Relaxed structures from a DFT study of atomic H adsorbed on TiN(111), with a full layer of O in the places of the next N, and H on one O in three

They can include metastable forms and reference structures, such as a clean host or a free molecule. Learned potentials proposed many of the starting structures, and made any amorphous part.

A slab (H5N36O24Ti48), relaxed in r2SCAN+rVV10 with the first 48 atoms held:
113
Lattice="10.3475 0 0 -5.1737 8.9612 0 0 0 27" pbc="T T F"
O 1.725 0 5
O 6.898 0 5
O -0.862 1.494 5
O 4.311 1.494 5
O 1.725 2.987 5
O 6.898 2.987 5
O -0.862 4.481 5
O 4.311 4.481 5
O -3.449 5.974 5
O 1.725 5.974 5
O -0.862 7.468 5
O 4.311 7.468 5
Ti 3.449 0 5.95
Ti 8.623 0 5.95
Ti 0.862 1.494 5.95
Ti 6.036 1.494 5.95
Ti -1.725 2.987 5.95
Ti 3.449 2.987 5.95
Ti 0.862 4.481 5.95
Ti 6.036 4.481 5.95
Ti -1.725 5.974 5.95
Ti 3.449 5.974 5.95
Ti -4.311 7.468 5.95
Ti 0.862 7.468 5.95
N 0 0 7.17
N 5.174 0 7.17
N 2.587 1.494 7.17
N 7.761 1.494 7.17
N 0 2.987 7.17
N 5.174 2.987 7.17
N -2.587 4.481 7.17
N 2.587 4.481 7.17
N 0 5.974 7.17
N 5.174 5.974 7.17
N -2.587 7.468 7.17
N 2.587 7.468 7.17
Ti 1.725 0 8.389
Ti 6.898 0 8.389
Ti -0.862 1.494 8.389
Ti 4.311 1.494 8.389
Ti 1.725 2.987 8.389
Ti 6.898 2.987 8.389
Ti -0.862 4.481 8.389
Ti 4.311 4.481 8.389
Ti -3.449 5.974 8.389
Ti 1.725 5.974 8.389
Ti -0.862 7.468 8.389
Ti 4.311 7.468 8.389
N 0.859 1.496 9.619
N 6.036 1.5 9.616
N -1.723 2.991 9.617
N 3.454 2.985 9.618
N 0.86 4.476 9.614
N 6.031 4.478 9.616
N -1.726 5.98 9.615
N 3.446 5.975 9.617
N -4.308 7.471 9.619
N 0.869 7.468 9.615
N -1.722 8.958 9.616
N 3.45 8.959 9.617
Ti 0.002 0.001 10.848
Ti 5.185 0 10.847
Ti 2.58 1.486 10.845
Ti 7.768 1.491 10.845
Ti 2.584 4.473 10.845
Ti 7.755 4.488 10.846
Ti -0.001 5.972 10.832
Ti 5.17 5.982 10.847
Ti -0.002 2.984 10.863
Ti 5.174 2.989 10.858
Ti -2.592 7.475 10.862
Ti 2.596 7.473 10.866
N -0.859 1.499 12.079
N 4.314 1.504 12.073
N 1.718 2.997 12.06
N 6.885 2.985 12.075
N -0.854 4.467 12.069
N 4.321 4.471 12.074
N -3.44 5.973 12.06
N 1.731 5.985 12.068
N -0.878 7.468 12.068
N 4.303 7.468 12.079
N -3.444 8.954 12.081
N 1.719 8.952 12.06
Ti 8.585 0.063 13.21
Ti 0.935 1.493 13.209
Ti -1.679 5.904 13.245
Ti 5.996 7.406 13.206
Ti 0.779 7.464 13.244
Ti 3.49 0.077 13.261
Ti 6.079 1.424 13.26
Ti 3.37 2.987 13.258
Ti 8.539 2.987 13.254
Ti 0.9 4.558 13.252
Ti 6.075 4.552 13.265
Ti 3.493 5.901 13.255
O 2.584 1.489 14.293
O 7.764 1.493 14.292
O -2.586 4.48 14.279
O 2.582 4.479 14.279
O -0.001 5.972 14.279
O 5.17 5.975 14.292
O -0.003 8.956 14.278
O 10.346 0 14.399
O 0.002 2.994 14.392
O 5.173 2.984 14.39
O -2.583 7.459 14.391
O 2.577 7.462 14.391
H -2.528 7.401 15.349
H 2.501 7.436 15.35
H 10.343 -0.001 15.36
H 5.169 2.978 15.352
H 0.018 3.064 15.351

A slab (H5N36O24Ti48), relaxed in r2SCAN+rVV10 with the first 48 atoms held:
113
Lattice="10.3475 0 0 -5.1737 8.9612 0 0 0 27" pbc="T T F"
O 1.725 0 5
O 6.898 0 5
O -0.862 1.494 5
O 4.311 1.494 5
O 1.725 2.987 5
O 6.898 2.987 5
O -0.862 4.481 5
O 4.311 4.481 5
O -3.449 5.974 5
O 1.725 5.974 5
O -0.862 7.468 5
O 4.311 7.468 5
Ti 3.449 0 5.95
Ti 8.623 0 5.95
Ti 0.862 1.494 5.95
Ti 6.036 1.494 5.95
Ti -1.725 2.987 5.95
Ti 3.449 2.987 5.95
Ti 0.862 4.481 5.95
Ti 6.036 4.481 5.95
Ti -1.725 5.974 5.95
Ti 3.449 5.974 5.95
Ti -4.311 7.468 5.95
Ti 0.862 7.468 5.95
N 0 0 7.17
N 5.174 0 7.17
N 2.587 1.494 7.17
N 7.761 1.494 7.17
N 0 2.987 7.17
N 5.174 2.987 7.17
N -2.587 4.481 7.17
N 2.587 4.481 7.17
N 0 5.974 7.17
N 5.174 5.974 7.17
N -2.587 7.468 7.17
N 2.587 7.468 7.17
Ti 1.725 0 8.389
Ti 6.898 0 8.389
Ti -0.862 1.494 8.389
Ti 4.311 1.494 8.389
Ti 1.725 2.987 8.389
Ti 6.898 2.987 8.389
Ti -0.862 4.481 8.389
Ti 4.311 4.481 8.389
Ti -3.449 5.974 8.389
Ti 1.725 5.974 8.389
Ti -0.862 7.468 8.389
Ti 4.311 7.468 8.389
N 3.45 0.002 9.614
N 0.858 1.498 9.615
N 6.035 1.495 9.614
N 3.451 2.988 9.614
N 8.62 2.988 9.614
N 0.858 4.477 9.613
N 6.035 4.479 9.611
N -1.726 5.98 9.614
N 3.451 5.972 9.614
N -4.305 7.47 9.614
N 0.868 7.467 9.615
N 3.448 8.956 9.613
Ti 0 0 10.844
Ti 2.575 1.493 10.828
Ti 7.765 1.486 10.831
Ti -0.015 2.99 10.843
Ti 5.174 2.988 10.85
Ti -2.584 4.487 10.833
Ti 2.578 4.481 10.831
Ti 0 5.974 10.844
Ti 5.178 5.98 10.833
Ti -2.579 7.481 10.848
Ti 2.597 7.457 10.843
Ti 0.005 8.951 10.828
N 6.895 0.006 12.072
N -0.854 1.505 12.064
N 4.315 1.5 12.062
N 1.732 2.987 12.073
N 6.888 2.986 12.063
N -0.852 4.468 12.065
N 4.316 4.471 12.064
N 1.731 5.987 12.064
N 6.894 5.968 12.073
N -0.878 7.467 12.066
N 4.295 7.471 12.065
N -3.442 8.947 12.066
Ti 3.489 0.069 13.248
Ti 0.906 1.428 13.243
Ti 8.551 2.989 13.24
Ti -1.689 5.905 13.245
Ti 3.487 5.913 13.24
Ti 0.784 7.473 13.243
Ti 5.958 7.465 13.245
Ti 8.663 0.071 13.251
Ti 6.047 1.491 13.33
Ti 3.442 2.995 13.33
Ti 6.043 4.493 13.328
Ti 0.904 4.551 13.251
O 5.17 2.981 14.249
O 5.177 0.001 14.26
O 2.585 1.497 14.26
O 7.756 1.486 14.263
O 2.582 4.473 14.263
O 7.756 4.481 14.262
O -0.001 5.972 14.26
O 5.176 5.97 14.262
O 5.172 8.96 14.26
O 0 2.985 14.379
O -2.587 7.467 14.38
O 2.585 7.466 14.379
H -0.001 2.978 15.342
H -2.591 7.461 15.343
H 2.58 7.463 15.342
H 5.15 2.859 16.824
H 5.147 2.836 17.567

A slab (H5N36O24Ti48), relaxed in rev-vdW-DF2 with the first 48 atoms held:
113
Lattice="10.362 0 0 -5.181 8.9737 0 0 0 27.0378" pbc="T T F"
O 1.727 0 5.007
O 6.908 0 5.007
O -0.863 1.496 5.007
O 4.317 1.496 5.007
O 1.727 2.991 5.007
O 6.908 2.991 5.007
O -0.863 4.487 5.007
O 4.317 4.487 5.007
O -3.454 5.982 5.007
O 1.727 5.982 5.007
O -0.863 7.479 5.007
O 4.317 7.479 5.007
Ti 3.454 0 5.958
Ti 8.635 0 5.958
Ti 0.863 1.496 5.958
Ti 6.045 1.496 5.958
Ti -1.727 2.991 5.958
Ti 3.454 2.991 5.958
Ti 0.863 4.487 5.958
Ti 6.045 4.487 5.958
Ti -1.727 5.982 5.958
Ti 3.454 5.982 5.958
Ti -4.317 7.479 5.958
Ti 0.863 7.479 5.958
N 0 0 7.18
N 5.181 0 7.18
N 2.591 1.496 7.18
N 7.772 1.496 7.18
N 0 2.991 7.18
N 5.181 2.991 7.18
N -2.591 4.487 7.18
N 2.591 4.487 7.18
N 0 5.982 7.18
N 5.181 5.982 7.18
N -2.591 7.479 7.18
N 2.591 7.479 7.18
Ti 1.727 0 8.401
Ti 6.908 0 8.401
Ti -0.863 1.496 8.401
Ti 4.317 1.496 8.401
Ti 1.727 2.991 8.401
Ti 6.908 2.991 8.401
Ti -0.863 4.487 8.401
Ti 4.317 4.487 8.401
Ti -3.454 5.982 8.401
Ti 1.727 5.982 8.401
Ti -0.863 7.479 8.401
Ti 4.317 7.479 8.401
N 8.631 0.001 9.629
N 0.86 1.499 9.631
N 6.042 1.502 9.629
N -1.722 2.995 9.63
N 3.456 2.989 9.631
N 0.864 4.482 9.629
N 6.042 4.487 9.631
N -1.725 5.987 9.631
N 3.455 5.987 9.633
N -4.314 7.477 9.633
N 0.869 7.479 9.629
N -1.729 8.97 9.628
Ti 5.18 -0.001 10.848
Ti 2.585 1.49 10.859
Ti 7.767 1.504 10.861
Ti 0.002 2.993 10.873
Ti 5.18 3.002 10.88
Ti 2.599 4.487 10.861
Ti 7.767 4.492 10.86
Ti 0.007 5.982 10.86
Ti 5.181 5.984 10.863
Ti -2.592 7.474 10.877
Ti 2.599 7.479 10.877
Ti 5.178 8.966 10.859
N 1.738 -0.001 12.075
N -0.856 1.504 12.088
N 4.324 1.507 12.083
N 1.714 2.994 12.089
N 6.903 2.983 12.076
N -0.858 4.475 12.09
N 4.321 4.48 12.095
N -3.451 5.988 12.094
N 1.722 5.99 12.075
N -0.879 7.479 12.084
N 4.309 7.479 12.096
N 1.735 8.961 12.084
Ti 6.117 4.488 13.23
Ti 3.422 5.918 13.225
Ti 6.007 7.541 13.228
Ti 3.501 0.071 13.268
Ti 8.68 0.073 13.277
Ti 0.902 1.428 13.275
Ti 6.082 1.423 13.262
Ti 3.369 2.992 13.272
Ti 8.554 2.994 13.277
Ti 0.905 4.556 13.282
Ti -1.686 5.911 13.272
Ti 0.78 7.483 13.262
O 2.592 1.491 14.305
O 7.768 1.491 14.304
O 2.592 4.486 14.318
O 7.768 4.488 14.318
O -0.001 5.983 14.304
O -0.001 8.972 14.305
O 5.18 8.969 14.319
O -0.002 2.989 14.415
O 5.183 2.981 14.416
O 5.181 5.982 14.425
O -2.586 7.484 14.417
O 2.581 7.477 14.415
H 5.2 2.903 15.385
H -0.004 2.984 15.388
H 5.181 5.983 15.397
H -2.534 7.535 15.386
H 2.503 7.494 15.384

A slab (H5N36O24Ti48), relaxed in vdW-DF2 with the first 48 atoms held:
113
Lattice="10.6041 0 0 -5.3021 9.1834 0 0 0 27.6696" pbc="T T F"
O 1.768 0 5.124
O 7.069 0 5.124
O -0.883 1.531 5.124
O 4.418 1.531 5.124
O 1.768 3.061 5.124
O 7.069 3.061 5.124
O -0.883 4.592 5.124
O 4.418 4.592 5.124
O -3.535 6.122 5.124
O 1.768 6.122 5.124
O -0.883 7.653 5.124
O 4.418 7.653 5.124
Ti 3.534 0 6.098
Ti 8.837 0 6.098
Ti 0.883 1.531 6.098
Ti 6.186 1.531 6.098
Ti -1.768 3.061 6.098
Ti 3.534 3.061 6.098
Ti 0.883 4.592 6.098
Ti 6.186 4.592 6.098
Ti -1.768 6.122 6.098
Ti 3.534 6.122 6.098
Ti -4.418 7.653 6.098
Ti 0.883 7.653 6.098
N 0 0 7.348
N 5.302 0 7.348
N 2.651 1.531 7.348
N 7.953 1.531 7.348
N 0 3.061 7.348
N 5.302 3.061 7.348
N -2.651 4.592 7.348
N 2.651 4.592 7.348
N 0 6.122 7.348
N 5.302 6.122 7.348
N -2.651 7.653 7.348
N 2.651 7.653 7.348
Ti 1.768 0 8.597
Ti 7.069 0 8.597
Ti -0.883 1.531 8.597
Ti 4.418 1.531 8.597
Ti 1.768 3.061 8.597
Ti 7.069 3.061 8.597
Ti -0.883 4.592 8.597
Ti 4.418 4.592 8.597
Ti -3.535 6.122 8.597
Ti 1.768 6.122 8.597
Ti -0.883 7.653 8.597
Ti 4.418 7.653 8.597
N 8.832 0.001 9.852
N 0.879 1.535 9.854
N 6.183 1.536 9.851
N -1.761 3.065 9.853
N 3.537 3.058 9.854
N 0.883 4.585 9.852
N 6.183 4.59 9.854
N -1.764 6.127 9.854
N 3.535 6.128 9.855
N -4.414 7.651 9.855
N 0.89 7.654 9.851
N -1.77 9.178 9.851
Ti 2.644 1.522 11.106
Ti 7.947 1.542 11.108
Ti 0.002 3.063 11.132
Ti 5.299 3.073 11.139
Ti 2.661 4.591 11.104
Ti 7.947 4.597 11.103
Ti 0.011 6.121 11.108
Ti 5.301 6.124 11.104
Ti -2.652 7.648 11.136
Ti 2.661 7.655 11.136
Ti -0.001 9.182 11.09
Ti 5.298 9.173 11.103
N -0.876 1.536 12.37
N 4.424 1.54 12.364
N 1.756 3.065 12.371
N 7.065 3.053 12.357
N -0.88 4.58 12.371
N 4.422 4.587 12.376
N -3.534 6.126 12.375
N 1.763 6.129 12.357
N -0.898 7.654 12.366
N 4.413 7.653 12.377
N -3.525 9.182 12.356
N 1.774 9.171 12.365
Ti 6.267 4.595 13.533
Ti 3.5 6.048 13.528
Ti 6.141 7.722 13.531
Ti 3.59 0.083 13.581
Ti 8.89 0.085 13.591
Ti 6.231 1.446 13.573
Ti 0.928 1.452 13.589
Ti 3.436 3.063 13.585
Ti 8.744 3.066 13.591
Ti 0.932 4.67 13.596
Ti -1.719 6.038 13.584
Ti 0.786 7.659 13.575
O 2.652 1.526 14.613
O 7.951 1.527 14.613
O -2.652 4.595 14.627
O 2.654 4.588 14.628
O 0 6.122 14.613
O -0.001 9.182 14.614
O 5.298 9.179 14.629
O -0.001 3.059 14.73
O 5.303 3.051 14.729
O 5.302 6.122 14.741
O -2.646 7.658 14.729
O 2.641 7.652 14.727
H 5.318 2.99 15.696
H -0.004 3.054 15.7
H 5.302 6.122 15.71
H -2.609 7.698 15.697
H 2.581 7.661 15.695

A slab (H5N36O24Ti48), relaxed in RPBE with the first 48 atoms held:
113
Lattice="10.4686 0 0 -5.2343 9.066 0 0 0 27.3159" pbc="T T F"
O 1.745 0 5.059
O 6.979 0 5.059
O -0.872 1.512 5.059
O 4.361 1.512 5.059
O 1.745 3.022 5.059
O 6.979 3.022 5.059
O -0.872 4.533 5.059
O 4.361 4.533 5.059
O -3.489 6.044 5.059
O 1.745 6.044 5.059
O -0.872 7.555 5.059
O 4.361 7.555 5.059
Ti 3.489 0 6.02
Ti 8.724 0 6.02
Ti 0.872 1.512 6.02
Ti 6.107 1.512 6.02
Ti -1.745 3.022 6.02
Ti 3.489 3.022 6.02
Ti 0.872 4.533 6.02
Ti 6.107 4.533 6.02
Ti -1.745 6.044 6.02
Ti 3.489 6.044 6.02
Ti -4.361 7.555 6.02
Ti 0.872 7.555 6.02
N 0 0 7.254
N 5.234 0 7.254
N 2.617 1.512 7.254
N 7.852 1.512 7.254
N 0 3.022 7.254
N 5.234 3.022 7.254
N -2.617 4.533 7.254
N 2.617 4.533 7.254
N 0 6.044 7.254
N 5.234 6.044 7.254
N -2.617 7.555 7.254
N 2.617 7.555 7.254
Ti 1.745 0 8.487
Ti 6.979 0 8.487
Ti -0.872 1.512 8.487
Ti 4.361 1.512 8.487
Ti 1.745 3.022 8.487
Ti 6.979 3.022 8.487
Ti -0.872 4.533 8.487
Ti 4.361 4.533 8.487
Ti -3.489 6.044 8.487
Ti 1.745 6.044 8.487
Ti -0.872 7.555 8.487
Ti 4.361 7.555 8.487
N 8.72 0.001 9.729
N 0.869 1.515 9.73
N 6.103 1.517 9.729
N -1.738 3.026 9.729
N 3.492 3.019 9.73
N 0.872 4.527 9.729
N 6.103 4.533 9.731
N -1.742 6.049 9.731
N 3.491 6.05 9.732
N -4.358 7.553 9.733
N 0.879 7.557 9.728
N -1.747 9.061 9.727
Ti 2.611 1.503 10.971
Ti 7.845 1.522 10.973
Ti 0.002 3.024 10.993
Ti 5.232 3.034 11.001
Ti 2.626 4.533 10.969
Ti 7.847 4.538 10.968
Ti 0.011 6.044 10.972
Ti 5.234 6.046 10.975
Ti -2.618 7.551 10.998
Ti 2.627 7.557 10.998
Ti -0.001 9.065 10.956
Ti 5.231 9.058 10.968
N 1.755 -0.001 12.203
N -0.865 1.519 12.216
N 4.368 1.522 12.211
N 1.733 3.026 12.217
N 6.974 3.015 12.204
N -0.868 4.522 12.217
N 4.365 4.528 12.224
N -3.487 6.049 12.223
N 1.741 6.052 12.203
N -0.887 7.556 12.213
N 4.355 7.557 12.226
N 1.752 9.054 12.212
Ti 3.544 0.082 13.405
Ti 8.777 0.084 13.413
Ti 0.917 1.436 13.411
Ti 6.151 1.428 13.397
Ti 3.393 3.025 13.407
Ti 8.633 3.025 13.413
Ti 6.192 4.536 13.363
Ti 0.919 4.612 13.418
Ti -1.698 5.963 13.406
Ti 3.453 5.968 13.357
Ti 0.776 7.561 13.398
Ti 6.062 7.628 13.361
O 2.619 1.508 14.45
O 7.85 1.506 14.449
O -0.001 6.044 14.45
O 5.233 -0.001 14.451
O -2.617 4.533 14.464
O 2.616 4.531 14.464
O 5.233 9.065 14.465
O -0.001 3.02 14.565
O 5.237 3.012 14.566
O 5.235 6.044 14.577
O -2.613 7.562 14.566
O 2.607 7.554 14.565
H 5.255 2.942 15.531
H -0.004 3.015 15.533
H 5.235 6.044 15.544
H -2.57 7.61 15.532
H 2.536 7.565 15.53

A slab (H5N36O24Ti48), relaxed in rev-vdW-DF2 with the first 48 atoms held:
113
Lattice="10.362 0 0 -5.181 8.9737 0 0 0 27.0378" pbc="T T F"
O 1.727 0 5.007
O 6.908 0 5.007
O -0.863 1.496 5.007
O 4.317 1.496 5.007
O 1.727 2.991 5.007
O 6.908 2.991 5.007
O -0.863 4.487 5.007
O 4.317 4.487 5.007
O -3.454 5.982 5.007
O 1.727 5.982 5.007
O -0.863 7.479 5.007
O 4.317 7.479 5.007
Ti 3.454 0 5.958
Ti 8.635 0 5.958
Ti 0.863 1.496 5.958
Ti 6.045 1.496 5.958
Ti -1.727 2.991 5.958
Ti 3.454 2.991 5.958
Ti 0.863 4.487 5.958
Ti 6.045 4.487 5.958
Ti -1.727 5.982 5.958
Ti 3.454 5.982 5.958
Ti -4.317 7.479 5.958
Ti 0.863 7.479 5.958
N 0 0 7.18
N 5.181 0 7.18
N 2.591 1.496 7.18
N 7.772 1.496 7.18
N 0 2.991 7.18
N 5.181 2.991 7.18
N -2.591 4.487 7.18
N 2.591 4.487 7.18
N 0 5.982 7.18
N 5.181 5.982 7.18
N -2.591 7.479 7.18
N 2.591 7.479 7.18
Ti 1.727 0 8.401
Ti 6.908 0 8.401
Ti -0.863 1.496 8.401
Ti 4.317 1.496 8.401
Ti 1.727 2.991 8.401
Ti 6.908 2.991 8.401
Ti -0.863 4.487 8.401
Ti 4.317 4.487 8.401
Ti -3.454 5.982 8.401
Ti 1.727 5.982 8.401
Ti -0.863 7.479 8.401
Ti 4.317 7.479 8.401
N 3.455 0.001 9.627
N 0.86 1.501 9.627
N 6.044 1.498 9.627
N -1.729 2.993 9.627
N 3.456 2.992 9.627
N 0.86 4.483 9.627
N 6.044 4.486 9.624
N -1.728 5.989 9.627
N 3.456 5.982 9.627
N -4.312 7.48 9.627
N 0.869 7.478 9.628
N 3.453 8.969 9.627
Ti 2.58 1.496 10.843
Ti 7.775 1.489 10.846
Ti -2.587 4.494 10.848
Ti 2.583 4.487 10.846
Ti 5.185 5.989 10.848
Ti 0.005 8.965 10.844
Ti 0 0.001 10.857
Ti -0.012 2.994 10.859
Ti 5.182 2.993 10.864
Ti 0 5.983 10.857
Ti -2.584 7.49 10.863
Ti 2.599 7.47 10.858
N 6.905 0.006 12.087
N -0.856 1.508 12.078
N 4.322 1.503 12.076
N 1.734 2.992 12.086
N 6.898 2.991 12.078
N -0.853 4.475 12.08
N 4.322 4.478 12.078
N 1.733 5.996 12.078
N 6.905 5.977 12.087
N -0.879 7.477 12.08
N 4.302 7.481 12.08
N -3.447 8.96 12.08
Ti 3.493 0.067 13.264
Ti 8.675 0.07 13.266
Ti 0.907 1.431 13.259
Ti 6.054 1.494 13.346
Ti 3.448 3 13.343
Ti 8.563 2.994 13.26
Ti 6.051 4.498 13.341
Ti 0.904 4.557 13.266
Ti -1.691 5.915 13.262
Ti 3.492 5.922 13.26
Ti 0.786 7.484 13.26
Ti 5.968 7.476 13.261
O 5.182 0 14.286
O 2.59 1.498 14.286
O 7.769 1.489 14.289
O 5.177 2.986 14.275
O 2.586 4.482 14.289
O 7.769 4.487 14.287
O 0 5.981 14.286
O 5.182 5.981 14.287
O 5.18 8.973 14.286
O 0.001 2.989 14.405
O -2.592 7.477 14.404
O 2.588 7.477 14.405
H 0.002 2.98 15.378
H -2.597 7.472 15.378
H 2.584 7.474 15.378
H 3.276 0.915 16.868
H 3.192 0.58 17.537

A slab (H5N36O24Ti48), relaxed in vdW-DF2 with the first 48 atoms held:
113
Lattice="10.6041 0 0 -5.3021 9.1834 0 0 0 27.6696" pbc="T T F"
O 1.768 0 5.124
O 7.069 0 5.124
O -0.883 1.531 5.124
O 4.418 1.531 5.124
O 1.768 3.061 5.124
O 7.069 3.061 5.124
O -0.883 4.592 5.124
O 4.418 4.592 5.124
O -3.535 6.122 5.124
O 1.768 6.122 5.124
O -0.883 7.653 5.124
O 4.418 7.653 5.124
Ti 3.534 0 6.098
Ti 8.837 0 6.098
Ti 0.883 1.531 6.098
Ti 6.186 1.531 6.098
Ti -1.768 3.061 6.098
Ti 3.534 3.061 6.098
Ti 0.883 4.592 6.098
Ti 6.186 4.592 6.098
Ti -1.768 6.122 6.098
Ti 3.534 6.122 6.098
Ti -4.418 7.653 6.098
Ti 0.883 7.653 6.098
N 0 0 7.348
N 5.302 0 7.348
N 2.651 1.531 7.348
N 7.953 1.531 7.348
N 0 3.061 7.348
N 5.302 3.061 7.348
N -2.651 4.592 7.348
N 2.651 4.592 7.348
N 0 6.122 7.348
N 5.302 6.122 7.348
N -2.651 7.653 7.348
N 2.651 7.653 7.348
Ti 1.768 0 8.597
Ti 7.069 0 8.597
Ti -0.883 1.531 8.597
Ti 4.418 1.531 8.597
Ti 1.768 3.061 8.597
Ti 7.069 3.061 8.597
Ti -0.883 4.592 8.597
Ti 4.418 4.592 8.597
Ti -3.535 6.122 8.597
Ti 1.768 6.122 8.597
Ti -0.883 7.653 8.597
Ti 4.418 7.653 8.597
N 6.184 4.589 9.848
N 3.536 0.002 9.851
N 0.88 1.536 9.851
N 6.185 1.533 9.851
N 3.537 3.062 9.851
N 8.833 3.062 9.851
N 0.879 4.587 9.851
N -1.769 6.13 9.851
N 3.537 6.12 9.851
N -4.411 7.655 9.851
N 0.891 7.652 9.851
N 3.533 9.177 9.851
Ti 0 0 11.105
Ti 2.638 1.534 11.09
Ti 7.955 1.519 11.092
Ti -0.02 3.064 11.114
Ti 5.303 3.062 11.127
Ti -2.649 4.602 11.094
Ti 2.64 4.588 11.092
Ti 0 6.122 11.105
Ti 5.31 6.129 11.093
Ti 2.664 7.637 11.114
Ti -2.64 7.672 11.118
Ti 0.01 9.174 11.09
N 7.066 0.006 12.366
N -0.876 1.542 12.36
N 4.42 1.534 12.355
N 1.774 3.061 12.366
N 7.063 3.06 12.357
N -0.873 4.58 12.361
N 4.421 4.586 12.357
N 1.773 6.135 12.36
N 7.066 6.116 12.367
N -0.899 7.652 12.362
N 4.403 7.656 12.361
N -3.528 9.17 12.362
Ti 3.581 0.081 13.574
Ti 8.881 0.082 13.578
Ti 0.936 1.457 13.57
Ti 8.753 3.064 13.567
Ti 0.933 4.671 13.578
Ti -1.727 6.044 13.572
Ti 3.58 6.051 13.567
Ti 6.098 7.649 13.572
Ti 0.794 7.661 13.57
Ti 6.198 1.527 13.67
Ti 3.526 3.07 13.67
Ti 6.194 4.606 13.668
O 5.309 0.003 14.595
O 10.603 -0.001 14.591
O 2.651 1.538 14.595
O 7.947 1.522 14.598
O 5.3 3.056 14.583
O 2.647 4.582 14.598
O 7.946 4.595 14.597
O 0.001 6.121 14.591
O 5.308 6.118 14.597
O -0.001 3.06 14.717
O -2.651 7.654 14.717
O 2.65 7.651 14.717
H -0.002 3.054 15.688
H -2.653 7.649 15.688
H 2.646 7.648 15.688
H 5.269 2.936 17.19
H 5.264 2.911 17.926

A slab (H5N36O24Ti48), relaxed in RPBE with the first 48 atoms held:
113
Lattice="10.4686 0 0 -5.2343 9.066 0 0 0 27.3159" pbc="T T F"
O 1.745 0 5.059
O 6.979 0 5.059
O -0.872 1.512 5.059
O 4.361 1.512 5.059
O 1.745 3.022 5.059
O 6.979 3.022 5.059
O -0.872 4.533 5.059
O 4.361 4.533 5.059
O -3.489 6.044 5.059
O 1.745 6.044 5.059
O -0.872 7.555 5.059
O 4.361 7.555 5.059
Ti 3.489 0 6.02
Ti 8.724 0 6.02
Ti 0.872 1.512 6.02
Ti 6.107 1.512 6.02
Ti -1.745 3.022 6.02
Ti 3.489 3.022 6.02
Ti 0.872 4.533 6.02
Ti 6.107 4.533 6.02
Ti -1.745 6.044 6.02
Ti 3.489 6.044 6.02
Ti -4.361 7.555 6.02
Ti 0.872 7.555 6.02
N 0 0 7.254
N 5.234 0 7.254
N 2.617 1.512 7.254
N 7.852 1.512 7.254
N 0 3.022 7.254
N 5.234 3.022 7.254
N -2.617 4.533 7.254
N 2.617 4.533 7.254
N 0 6.044 7.254
N 5.234 6.044 7.254
N -2.617 7.555 7.254
N 2.617 7.555 7.254
Ti 1.745 0 8.487
Ti 6.979 0 8.487
Ti -0.872 1.512 8.487
Ti 4.361 1.512 8.487
Ti 1.745 3.022 8.487
Ti 6.979 3.022 8.487
Ti -0.872 4.533 8.487
Ti 4.361 4.533 8.487
Ti -3.489 6.044 8.487
Ti 1.745 6.044 8.487
Ti -0.872 7.555 8.487
Ti 4.361 7.555 8.487
N 3.49 0.002 9.726
N 0.868 1.517 9.727
N 6.106 1.513 9.726
N 3.491 3.023 9.726
N 8.722 3.023 9.727
N 0.868 4.529 9.726
N 6.105 4.531 9.723
N 3.492 6.043 9.727
N -1.746 6.051 9.727
N -4.355 7.558 9.727
N 0.879 7.554 9.727
N 3.488 9.06 9.726
Ti 0.001 0.001 10.968
Ti 2.605 1.513 10.954
Ti 7.854 1.503 10.956
Ti -0.016 3.026 10.975
Ti 5.235 3.023 10.982
Ti -2.615 4.541 10.958
Ti 2.609 4.532 10.956
Ti 0 6.045 10.968
Ti 5.24 6.05 10.958
Ti 2.628 7.543 10.975
Ti -2.608 7.571 10.98
Ti 0.007 9.057 10.953
N 6.976 0.006 12.213
N -0.864 1.523 12.205
N 4.365 1.517 12.2
N 1.752 3.022 12.213
N 6.971 3.022 12.202
N -0.861 4.522 12.207
N 4.365 4.526 12.202
N 6.976 6.038 12.213
N 1.751 6.058 12.205
N -0.888 7.555 12.207
N 4.347 7.559 12.207
N -3.482 9.053 12.207
Ti 3.535 0.079 13.399
Ti 8.768 0.083 13.402
Ti 0.925 1.439 13.395
Ti 8.641 3.026 13.392
Ti 0.922 4.613 13.402
Ti -1.705 5.965 13.396
Ti 3.534 5.975 13.392
Ti 0.783 7.565 13.395
Ti 6.019 7.55 13.396
Ti 6.118 1.512 13.482
Ti 3.485 3.032 13.482
Ti 6.114 4.546 13.478
O 5.237 0.003 14.431
O 10.467 -0.001 14.428
O 2.618 1.515 14.431
O 7.847 1.506 14.434
O 5.231 3.016 14.42
O 2.615 4.526 14.434
O 7.846 4.532 14.432
O 0 6.042 14.428
O 5.236 6.039 14.432
O 0 3.021 14.552
O -2.618 7.554 14.553
O 2.616 7.555 14.552
H -0.001 3.015 15.521
H -2.621 7.549 15.522
H 2.612 7.551 15.521
H 5.169 2.675 17.541
H 5.162 2.63 18.287
